Relaxed structures: C2/c LiTa3O8(110) on R-3m RbDyO2(10-14)

2 cells of LiTa3O8(110) on 3 of RbDyO2(10-14), with [1-10] along [20-2-1]; the film is strained by +3.6% and +2.4% in the plane and −1.7% along its normal. The learned potential PET-MAD placed the film on the substrate, for up to three pairs of terminations. DFT then relaxed up to 6 Å on each side of the interface, with the rest of the substrate held and the rest of the film rigid, and the same atoms of each slab alone.

The interface (24 Dy, 12 Li, 144 O, 24 Rb and 36 Ta atoms), relaxed in r2SCAN+rVV10:
240
Lattice="0 7.6131 0 -10.3993 0 0 0 0 57.6" pbc="T T F"
Rb -8.658 4.134 7.186
Rb -5.191 4.134 7.186
Rb -1.725 4.134 7.186
O -6.937 6.509 7.474
O -3.47 6.509 7.474
O -0.004 6.509 7.474
Dy -8.668 0.283 7.735
Dy -5.202 0.283 7.735
Dy -1.736 0.283 7.735
O -6.935 1.851 7.842
O -3.469 1.851 7.842
O -0.003 1.851 7.842
O -8.668 0.466 9.91
O -5.201 0.466 9.91
O -1.735 0.466 9.91
Dy -6.934 2.004 10.118
Dy -3.468 2.004 10.118
Dy -0.001 2.004 10.118
Rb -10.396 5.701 10.123
Rb -6.93 5.701 10.123
Rb -3.464 5.701 10.123
O -8.668 3.46 10.403
O -5.201 3.46 10.403
O -1.735 3.46 10.403
O -6.933 2.028 12.456
O -3.466 2.028 12.456
O 0 2.028 12.456
Dy -8.666 3.528 12.705
Dy -5.2 3.528 12.705
Dy -1.733 3.528 12.705
Rb -8.666 7.334 12.705
Rb -5.2 7.334 12.705
Rb -1.733 7.334 12.705
O -6.933 5.027 12.955
O -3.466 5.027 12.955
O 0 5.027 12.955
O -8.666 3.607 15.01
O -5.2 3.607 15.01
O -1.733 3.607 15.01
Rb -6.933 1.3 15.259
Rb -3.466 1.3 15.259
Rb 0 1.3 15.259
Dy -6.933 5.106 15.259
Dy -3.466 5.106 15.259
Dy 0 5.106 15.259
O -8.666 6.606 15.509
O -5.2 6.606 15.509
O -1.733 6.606 15.509
O -6.933 5.185 17.563
O -3.466 5.185 17.563
O 0 5.185 17.563
Rb -8.666 2.878 17.813
Rb -5.2 2.878 17.813
Rb -1.733 2.878 17.813
Dy -8.666 6.685 17.813
Dy -5.2 6.685 17.813
Dy -1.733 6.685 17.813
O -6.933 0.571 18.062
O -3.466 0.571 18.062
O 0 0.571 18.062
O -8.666 6.763 20.117
O -5.2 6.763 20.117
O -1.733 6.763 20.117
Dy -6.933 0.65 20.366
Dy -3.466 0.65 20.366
Dy 0 0.65 20.366
Rb -6.933 4.456 20.366
Rb -3.466 4.456 20.366
Rb 0 4.456 20.366
O -8.666 2.149 20.616
O -5.2 2.149 20.616
O -1.733 2.149 20.616
O -6.931 0.724 22.68
O -3.469 0.728 22.663
O -0.005 0.728 22.669
Dy -8.661 2.175 22.888
Dy -5.192 2.193 22.945
Dy -1.753 2.186 22.925
Rb -8.654 6.077 22.871
Rb -1.755 6.12 23.007
O -6.926 3.699 23.15
O -0.013 3.736 23.116
Rb -5.199 6.109 23.067
O -3.47 3.743 23.229
O -8.714 2.312 25.158
O -5.181 2.308 25.224
O -1.709 2.332 25.171
Dy -7.014 3.806 25.349
Dy -10.364 3.864 25.251
Dy -3.455 3.81 25.445
O -8.668 5.284 25.443
Rb -10.368 0.104 25.772
Rb -6.991 0.109 25.841
O -1.675 5.303 25.783
O -5.258 5.195 25.9
Rb -3.466 0.221 26.212
Li -5.83 4.95 27.609
Li -1.47 5.089 27.58
O -2.711 3.502 27.758
O -7.456 3.604 27.765
O -9.915 4.911 28.917
O -4.72 4.953 29.072
Ta -8.272 3.954 29.313
Ta -3.168 3.857 29.44
O -2.055 5.586 29.462
O -7.265 5.672 29.583
O -9.348 2.332 29.708
O -4.247 2.268 29.744
O -0.096 7.431 30.313
O -1.417 3.282 30.377
O -5.293 7.455 30.41
O -6.658 3.335 30.47
Ta -0.486 5.597 30.503
Ta -5.71 5.646 30.619
Ta -5.704 1.713 30.838
Ta -0.398 1.694 30.769
O -9.194 4.742 31.422
O -7.421 0.986 31.507
O -2.147 1.024 31.51
O -4.004 4.699 31.464
O -1.417 5.537 32.211
O -6.603 5.593 32.334
O -9.968 1.898 32.428
O -4.781 1.906 32.443
Ta -8.238 4.868 33.133
Ta -3.02 4.878 33.141
Ta -8.219 0.917 33.222
Ta -2.998 0.942 33.191
O -3.709 6.824 33.231
O -7.351 3.117 33.332
O -2.142 3.118 33.339
O -8.95 6.814 33.263
O -9.888 4.223 34.025
O -4.689 4.223 34.025
O -6.602 0.762 34.127
O -1.402 0.762 34.127
Ta -5.598 2.555 34.326
Ta -0.398 2.555 34.326
Li -5.639 6.494 34.382
Li -0.44 6.494 34.382
O -9.194 1.632 34.832
O -3.994 1.632 34.832
O -7.517 5.38 34.99
O -2.317 5.38 34.99
O -6.317 2.812 36.048
O -1.117 2.812 36.048
O -9.841 6.558 36.205
O -4.641 6.558 36.205
Li -8.202 1.697 36.661
Li -3.003 1.697 36.661
Ta -8.238 5.637 36.714
Ta -3.038 5.637 36.714
O -7.231 7.431 36.909
O -2.031 7.431 36.909
O -9.143 3.967 37.01
O -3.943 3.967 37.01
O -6.482 5.067 37.694
O -1.282 5.067 37.694
O -10.119 1.362 37.768
O -4.919 1.362 37.768
Ta -5.627 3.31 37.842
Ta -0.428 3.31 37.842
Ta -5.6 7.238 37.842
Ta -0.4 7.238 37.842
O -7.276 2.556 38.626
O -2.076 2.556 38.626
O -9.059 6.28 38.607
O -3.859 6.28 38.607
O -9.897 3.438 39.582
O -4.698 3.438 39.582
O -6.479 7.167 39.562
O -1.28 7.167 39.562
Ta -8.158 2.479 40.348
Ta -2.959 2.479 40.348
Ta -8.126 6.407 40.347
Ta -2.927 6.407 40.347
O -8.835 0.744 40.419
O -3.635 0.744 40.419
O -7.27 4.652 40.493
O -2.07 4.652 40.493
O -9.81 5.75 41.175
O -4.61 5.75 41.175
O -6.524 2.289 41.277
O -1.324 2.289 41.277
Li -5.561 0.408 41.532
Li -0.361 0.408 41.532
Ta -5.519 4.082 41.475
Ta -0.32 4.082 41.475
O -9.116 3.159 41.982
O -3.916 3.159 41.982
O -7.439 6.907 42.139
O -2.239 6.907 42.139
O -6.239 4.339 43.198
O -1.039 4.339 43.198
O -9.762 0.472 43.355
O -4.563 0.472 43.355
Li -8.124 3.224 43.811
Li -2.924 3.224 43.811
Ta -8.16 7.164 43.864
Ta -2.96 7.164 43.864
O -7.152 1.345 44.059
O -1.952 1.345 44.059
O -9.064 5.494 44.16
O -3.865 5.494 44.16
O -10.012 2.909 44.928
O -4.812 2.909 44.928
O -6.414 6.6 44.862
O -1.214 6.6 44.862
Ta -5.544 1.195 44.981
Ta -0.344 1.195 44.981
Ta -5.524 4.858 45.055
Ta -0.324 4.858 45.055
O -8.991 0.197 45.744
O -3.791 0.197 45.744
O -7.141 4.138 45.906
O -1.941 4.138 45.906
O -6.368 1.123 46.676
O -1.169 1.123 46.676
O -9.748 4.988 46.748
O -4.548 4.988 46.748
Ta -8.104 0.402 47.378
Ta -2.904 0.402 47.378
Ta -8.066 4.087 47.606
Ta -2.866 4.087 47.606
O -8.465 2.276 47.809
O -3.265 2.276 47.809
O -7.094 6.445 47.783
O -1.894 6.445 47.783
O -9.54 7.426 48.48
O -4.341 7.426 48.48
O -6.521 4.124 48.669
O -1.321 4.124 48.669
Ta -5.426 5.833 48.847
Ta -0.226 5.833 48.847
O -9.016 4.792 49.206
O -3.817 4.792 49.206
Li -7.538 4.911 50.347
Li -2.339 4.911 50.347
O -6.097 6.1 50.462
O -0.897 6.1 50.462

The strained slab of C2/c LiTa3O8(110) alone (12 Li, 96 O and 36 Ta atoms), relaxed in r2SCAN+rVV10:
144
Lattice="0 7.6131 0 -10.3993 0 0 0 0 35.84" pbc="T T F"
O -7.656 3.567 6.564
O -2.456 3.567 6.564
Li -6.219 4.778 6.648
Li -1.02 4.781 6.649
O -9.93 4.878 7.801
O -4.73 4.878 7.801
Ta -8.325 3.846 8.178
Ta -3.125 3.846 8.178
O -7.228 5.558 8.351
O -2.028 5.558 8.351
O -9.397 2.246 8.543
O -4.197 2.246 8.543
O -6.645 3.235 9.24
O -1.445 3.236 9.24
O -5.273 7.387 9.22
O -0.073 7.387 9.22
Ta -5.683 5.577 9.412
Ta -0.483 5.577 9.412
Ta -5.643 1.651 9.627
Ta -0.443 1.651 9.627
O -7.377 0.947 10.341
O -2.178 0.947 10.341
O -9.194 4.681 10.267
O -3.994 4.681 10.267
O -6.607 5.519 11.107
O -1.407 5.519 11.108
O -9.97 1.865 11.264
O -4.771 1.865 11.264
Ta -8.206 0.885 12.032
Ta -3.006 0.885 12.032
Ta -8.231 4.828 11.971
Ta -3.032 4.828 11.97
O -8.929 6.773 12.08
O -3.729 6.773 12.08
O -7.345 3.074 12.163
O -2.146 3.074 12.164
O -9.887 4.178 12.855
O -4.687 4.178 12.855
O -6.601 0.717 12.957
O -1.401 0.717 12.957
Ta -5.596 2.51 13.155
Ta -0.396 2.51 13.155
Li -5.638 6.449 13.212
Li -0.438 6.449 13.212
O -9.192 1.587 13.662
O -3.993 1.587 13.662
O -7.516 5.335 13.819
O -2.316 5.335 13.819
O -6.316 2.767 14.878
O -1.116 2.767 14.878
O -9.839 6.512 15.035
O -4.639 6.512 15.035
Li -8.201 1.652 15.491
Li -3.001 1.652 15.491
Ta -8.236 5.591 15.544
Ta -3.037 5.591 15.544
O -7.229 7.386 15.739
O -2.029 7.386 15.739
O -9.141 3.922 15.84
O -3.942 3.922 15.84
O -6.48 5.022 16.524
O -1.28 5.022 16.524
O -10.117 1.317 16.598
O -4.917 1.317 16.598
Ta -5.626 3.265 16.672
Ta -0.426 3.265 16.672
Ta -5.598 7.193 16.671
Ta -0.398 7.193 16.671
O -9.057 6.235 17.436
O -3.858 6.235 17.436
O -7.274 2.511 17.456
O -2.074 2.511 17.456
O -9.896 3.393 18.411
O -4.696 3.393 18.411
O -6.478 7.121 18.391
O -1.278 7.121 18.391
O -8.833 0.699 19.249
O -3.633 0.699 19.249
Ta -8.157 2.434 19.177
Ta -2.957 2.434 19.177
Ta -8.125 6.361 19.177
Ta -2.925 6.361 19.177
O -7.269 4.607 19.323
O -2.069 4.607 19.323
O -9.808 5.705 20.004
O -4.609 5.705 20.004
O -6.522 2.244 20.107
O -1.322 2.244 20.107
Ta -5.518 4.037 20.305
Ta -0.318 4.037 20.305
Li -5.559 0.363 20.361
Li -0.359 0.363 20.361
O -9.114 3.114 20.812
O -3.914 3.114 20.812
O -7.437 6.862 20.969
O -2.237 6.862 20.969
O -6.237 4.294 22.027
O -1.038 4.294 22.027
O -9.761 0.426 22.185
O -4.561 0.426 22.185
Li -8.122 3.179 22.64
Li -2.923 3.179 22.64
Ta -8.158 7.118 22.693
Ta -2.959 7.118 22.693
O -7.151 1.3 22.889
O -1.951 1.3 22.889
O -9.063 5.449 22.99
O -3.863 5.449 22.99
O -6.412 6.555 23.692
O -1.212 6.555 23.692
Ta -5.542 1.15 23.81
Ta -0.343 1.15 23.81
O -10.011 2.864 23.758
O -4.811 2.864 23.758
Ta -5.522 4.812 23.884
Ta -0.323 4.812 23.884
O -8.989 0.152 24.574
O -3.789 0.152 24.574
O -7.139 4.093 24.735
O -1.939 4.093 24.735
O -6.367 1.078 25.505
O -1.167 1.078 25.505
O -9.747 4.942 25.577
O -4.547 4.942 25.577
Ta -8.102 0.357 26.208
Ta -2.903 0.357 26.208
Ta -8.064 4.042 26.435
Ta -2.865 4.042 26.435
O -8.463 2.231 26.639
O -3.263 2.231 26.639
O -7.092 6.4 26.613
O -1.893 6.4 26.613
O -9.539 7.381 27.31
O -4.339 7.381 27.31
O -6.519 4.079 27.498
O -1.32 4.079 27.498
Ta -5.424 5.788 27.677
Ta -0.225 5.788 27.677
O -9.015 4.747 28.035
O -3.815 4.747 28.035
Li -7.537 4.866 29.176
Li -2.337 4.866 29.176
O -6.095 6.055 29.292
O -0.896 6.055 29.292

The interface (24 Dy, 12 Li, 144 O, 24 Rb and 36 Ta atoms), relaxed in r2SCAN+rVV10:
240
Lattice="0 7.6131 0 -10.3993 0 0 0 0 57.6" pbc="T T F"
Rb -8.658 4.134 7.283
Rb -5.191 4.134 7.283
Rb -1.725 4.134 7.283
O -6.937 6.509 7.571
O -3.47 6.509 7.571
O -0.004 6.509 7.571
Dy -8.668 0.283 7.832
Dy -5.202 0.283 7.832
Dy -1.736 0.283 7.832
O -6.935 1.851 7.939
O -3.469 1.851 7.939
O -0.003 1.851 7.939
O -8.668 0.466 10.008
O -5.201 0.466 10.008
O -1.735 0.466 10.008
Dy -6.934 2.004 10.216
Dy -3.468 2.004 10.216
Dy -0.001 2.004 10.216
Rb -10.396 5.701 10.22
Rb -6.93 5.701 10.22
Rb -3.464 5.701 10.22
O -8.668 3.46 10.501
O -5.201 3.46 10.501
O -1.735 3.46 10.501
O -6.933 2.028 12.553
O -3.466 2.028 12.553
O 0 2.028 12.553
Dy -8.666 3.528 12.803
Dy -5.2 3.528 12.803
Dy -1.733 3.528 12.803
Rb -8.666 7.334 12.803
Rb -5.2 7.334 12.803
Rb -1.733 7.334 12.803
O -6.933 5.027 13.053
O -3.466 5.027 13.053
O 0 5.027 13.053
O -8.666 3.607 15.107
O -5.2 3.607 15.107
O -1.733 3.607 15.107
Rb -6.933 1.3 15.357
Rb -3.466 1.3 15.357
Rb 0 1.3 15.357
Dy -6.933 5.106 15.357
Dy -3.466 5.106 15.357
Dy 0 5.106 15.357
O -8.666 6.606 15.606
O -5.2 6.606 15.606
O -1.733 6.606 15.606
O -6.933 5.185 17.66
O -3.466 5.185 17.66
O 0 5.185 17.66
Rb -8.666 2.878 17.91
Rb -5.2 2.878 17.91
Rb -1.733 2.878 17.91
Dy -8.666 6.685 17.91
Dy -5.2 6.685 17.91
Dy -1.733 6.685 17.91
O -6.933 0.571 18.16
O -3.466 0.571 18.16
O 0 0.571 18.16
O -8.666 6.763 20.214
O -5.2 6.763 20.214
O -1.733 6.763 20.214
Dy -6.933 0.65 20.464
Dy -3.466 0.65 20.464
Dy 0 0.65 20.464
Rb -6.933 4.456 20.464
Rb -3.466 4.456 20.464
Rb 0 4.456 20.464
O -8.666 2.149 20.713
O -5.2 2.149 20.713
O -1.733 2.149 20.713
O -6.936 0.721 22.776
O -3.472 0.724 22.755
O -0.003 0.723 22.762
Dy -8.675 2.185 23.045
Dy -5.208 2.192 23.006
Dy -1.73 2.184 23.015
Rb -8.684 6.071 23.139
Rb -5.217 6.091 23.074
Rb -1.711 6.101 23.109
O -6.946 3.711 23.315
O -0.006 3.709 23.342
O -3.467 3.765 23.252
O -5.129 2.288 25.225
O -1.813 2.277 25.237
O -8.681 2.253 25.311
Dy -3.473 3.834 25.414
Dy -6.929 3.773 25.531
Dy -0.03 3.753 25.56
O -5.219 5.213 25.811
O -1.728 5.215 25.841
Rb -6.922 0.06 25.924
Rb -3.482 0.073 25.94
O -8.682 5.156 25.873
Rb -10.38 0.061 26.124
O -6.459 2.57 27.604
O -0.811 2.613 27.752
O -3.22 1.112 28.818
O -8.486 1.044 28.872
Ta -6.893 2.083 29.209
Ta -1.596 2.114 29.225
O -5.883 0.289 29.428
O -0.698 0.262 29.484
O -7.913 3.744 29.63
O -2.671 3.769 29.585
Li -1.736 6.111 29.678
Li -6.92 6.165 29.757
O -5.13 2.679 30.22
O -3.706 6.239 30.204
Ta -4.23 0.47 30.339
O -8.897 6.209 30.265
Ta -9.454 0.418 30.416
O -10.33 2.624 30.372
Ta -9.398 4.287 30.634
Ta -4.18 4.312 30.59
O -5.948 5.106 31.226
O -0.769 5.103 31.226
O -7.76 1.297 31.311
O -2.546 1.316 31.296
O -5.134 0.508 32.088
O -10.333 0.45 32.167
O -3.33 4.155 32.238
O -8.519 4.153 32.262
Ta -6.744 1.18 32.962
Ta -1.554 1.183 32.967
Ta -6.737 5.106 33.023
Ta -1.545 5.115 33.026
O -5.885 2.974 33.122
O -0.691 2.97 33.13
O -7.438 6.826 33.063
O -2.264 6.828 33.069
O -8.425 1.842 33.837
O -3.225 1.842 33.837
O -10.338 5.302 33.939
O -5.138 5.302 33.939
Ta -9.334 3.51 34.138
Ta -4.134 3.51 34.138
Li -9.375 7.183 34.194
Li -4.176 7.183 34.194
O -7.73 4.433 34.644
O -2.531 4.433 34.644
O -6.054 0.684 34.801
O -0.854 0.684 34.801
O -10.053 3.252 35.86
O -4.854 3.252 35.86
O -8.377 7.12 36.017
O -3.178 7.12 36.017
Ta -6.775 0.428 36.526
Ta -1.575 0.428 36.526
Li -6.739 4.368 36.473
Li -1.539 4.368 36.473
O -5.767 6.247 36.721
O -0.567 6.247 36.721
O -7.679 2.097 36.822
O -2.479 2.097 36.822
O -10.218 0.998 37.506
O -5.018 0.998 37.506
O -8.655 4.702 37.58
O -3.456 4.702 37.58
Ta -9.364 2.755 37.654
Ta -4.164 2.755 37.654
Ta -9.336 6.439 37.653
Ta -4.136 6.439 37.653
O -5.812 3.509 38.438
O -0.612 3.509 38.438
O -7.595 7.397 38.418
O -2.396 7.397 38.418
O -8.434 2.626 39.393
O -3.234 2.626 39.393
O -10.215 6.511 39.374
O -5.016 6.511 39.374
Ta -6.695 3.586 40.159
Ta -1.495 3.586 40.159
O -7.371 5.321 40.231
O -2.171 5.321 40.231
Ta -6.663 7.271 40.159
Ta -1.463 7.271 40.159
O -5.806 1.413 40.305
O -0.607 1.413 40.305
O -8.346 0.315 40.986
O -3.147 0.315 40.986
O -10.26 3.775 41.089
O -5.06 3.775 41.089
Ta -9.255 1.982 41.287
Ta -4.056 1.982 41.287
Li -9.297 5.656 41.344
Li -4.097 5.656 41.344
O -7.652 2.906 41.794
O -2.452 2.906 41.794
O -5.975 6.771 41.951
O -0.776 6.771 41.951
O -9.975 1.725 43.01
O -4.775 1.725 43.01
O -8.299 5.593 43.167
O -3.099 5.593 43.167
Li -6.66 2.841 43.623
Li -1.461 2.841 43.623
Ta -6.696 6.514 43.676
Ta -1.497 6.514 43.676
O -5.689 4.72 43.871
O -0.489 4.72 43.871
O -7.601 0.57 43.972
O -2.401 0.57 43.972
O -8.574 3.198 44.739
O -3.375 3.198 44.739
O -10.144 7.042 44.7
O -4.944 7.042 44.7
Ta -9.293 4.905 44.794
Ta -4.094 4.905 44.794
Ta -9.279 1.223 44.876
Ta -4.079 1.223 44.876
O -7.517 5.877 45.559
O -2.317 5.877 45.559
O -5.681 1.925 45.69
O -0.482 1.925 45.69
O -8.248 1.12 46.488
O -3.048 1.12 46.488
O -10.07 4.889 46.588
O -4.871 4.889 46.588
Ta -6.654 5.723 47.2
Ta -1.454 5.723 47.2
Ta -6.576 1.949 47.466
Ta -1.377 1.949 47.466
O -7.102 3.793 47.597
O -1.902 3.793 47.597
O -5.673 7.318 47.591
O -0.473 7.318 47.591
Li -9.108 3.737 47.935
Li -3.909 3.737 47.935
O -8.113 6.245 48.248
O -2.913 6.245 48.248
O -10.113 2.098 48.346
O -4.913 2.098 48.346
Ta -9.185 0.292 48.712
Ta -3.986 0.292 48.712
O -7.556 1.319 48.956
O -2.357 1.319 48.956
O -9.726 7.5 50.288
O -4.527 7.5 50.288

The strained slab of C2/c LiTa3O8(110) alone (12 Li, 96 O and 36 Ta atoms), relaxed in r2SCAN+rVV10:
144
Lattice="0 7.6131 0 -10.3993 0 0 0 0 35.84" pbc="T T F"
O -6.297 2.488 6.548
O -1.097 2.488 6.548
O -8.488 1.083 7.87
O -3.288 1.083 7.87
Ta -6.844 2.081 8.118
Ta -1.644 2.081 8.118
O -5.915 0.273 8.49
O -0.715 0.273 8.49
O -7.892 3.751 8.588
O -2.693 3.751 8.588
Li -6.917 6.218 8.855
Li -1.717 6.218 8.855
O -10.349 2.677 9.239
O -5.15 2.677 9.239
O -8.91 6.205 9.233
O -3.71 6.205 9.233
Ta -9.451 0.431 9.368
Ta -4.252 0.431 9.368
Ta -9.37 4.276 9.61
Ta -4.17 4.276 9.61
O -5.949 5.101 10.242
O -0.749 5.101 10.242
O -7.78 1.262 10.338
O -2.58 1.262 10.338
O -10.342 0.469 11.136
O -5.142 0.469 11.136
O -8.519 4.114 11.256
O -3.319 4.114 11.256
Ta -6.755 1.152 11.958
Ta -1.555 1.152 11.958
Ta -6.737 5.077 12.03
Ta -1.537 5.077 12.03
O -5.889 2.951 12.131
O -0.689 2.951 12.131
O -7.449 6.792 12.083
O -2.249 6.792 12.083
O -8.427 1.814 12.85
O -3.228 1.814 12.85
O -10.341 5.274 12.953
O -5.141 5.274 12.953
Ta -9.336 3.481 13.151
Ta -4.137 3.481 13.151
Li -9.378 7.155 13.207
Li -4.178 7.155 13.207
O -7.733 4.405 13.658
O -2.533 4.405 13.658
O -6.056 0.656 13.815
O -0.857 0.656 13.815
O -10.056 3.224 14.873
O -4.856 3.224 14.873
O -8.38 7.092 15.031
O -3.18 7.092 15.031
Ta -6.777 0.4 15.539
Ta -1.577 0.4 15.539
Li -6.741 4.34 15.486
Li -1.542 4.34 15.486
O -5.77 6.219 15.735
O -0.57 6.219 15.735
O -7.682 2.069 15.836
O -2.482 2.069 15.836
O -10.22 0.97 16.52
O -5.021 0.97 16.52
O -8.658 4.674 16.593
O -3.458 4.674 16.593
Ta -9.366 2.727 16.668
Ta -4.166 2.727 16.668
Ta -9.338 6.411 16.667
Ta -4.139 6.411 16.667
O -7.598 7.369 17.432
O -2.398 7.369 17.432
O -5.814 3.481 17.451
O -0.615 3.481 17.451
O -8.436 2.598 18.407
O -3.237 2.598 18.407
O -10.218 6.483 18.387
O -5.018 6.483 18.387
Ta -6.698 3.558 19.173
Ta -1.498 3.558 19.173
O -7.374 5.293 19.244
O -2.174 5.293 19.244
Ta -6.665 7.243 19.172
Ta -1.466 7.243 19.172
O -5.809 1.385 19.319
O -0.61 1.385 19.319
O -8.349 0.287 20
O -3.149 0.287 20
O -10.262 3.747 20.102
O -5.063 3.747 20.102
Ta -9.258 1.954 20.301
Ta -4.058 1.954 20.301
Li -9.3 5.628 20.357
Li -4.1 5.628 20.357
O -7.655 2.878 20.807
O -2.455 2.878 20.807
O -5.978 6.743 20.965
O -0.778 6.743 20.965
O -9.977 1.697 22.023
O -4.778 1.697 22.023
O -8.301 5.565 22.18
O -3.102 5.565 22.18
Li -6.663 2.813 22.636
Li -1.463 2.813 22.636
Ta -6.699 6.486 22.689
Ta -1.499 6.486 22.689
O -5.691 4.692 22.884
O -0.492 4.692 22.884
O -7.603 0.542 22.985
O -2.404 0.542 22.985
O -10.146 7.014 23.713
O -4.947 7.014 23.713
O -8.577 3.171 23.752
O -3.377 3.171 23.752
Ta -9.296 4.877 23.807
Ta -4.096 4.877 23.807
Ta -9.282 1.195 23.889
Ta -4.082 1.195 23.889
O -7.519 5.849 24.572
O -2.32 5.849 24.572
O -5.684 1.897 24.703
O -0.484 1.897 24.703
O -8.25 1.092 25.501
O -3.051 1.092 25.501
O -10.073 4.861 25.601
O -4.873 4.861 25.601
Ta -6.656 5.695 26.213
Ta -1.456 5.695 26.213
Ta -6.579 1.921 26.479
Ta -1.379 1.921 26.479
O -7.104 3.765 26.61
O -1.905 3.765 26.61
O -5.675 7.29 26.605
O -0.476 7.29 26.605
Li -9.111 3.709 26.949
Li -3.911 3.709 26.949
O -8.115 6.217 27.261
O -2.916 6.217 27.261
O -10.115 2.07 27.36
O -4.916 2.07 27.36
Ta -9.188 0.264 27.725
Ta -3.988 0.264 27.725
O -7.559 1.291 27.969
O -2.359 1.291 27.969
O -9.729 7.472 29.301
O -4.529 7.472 29.301
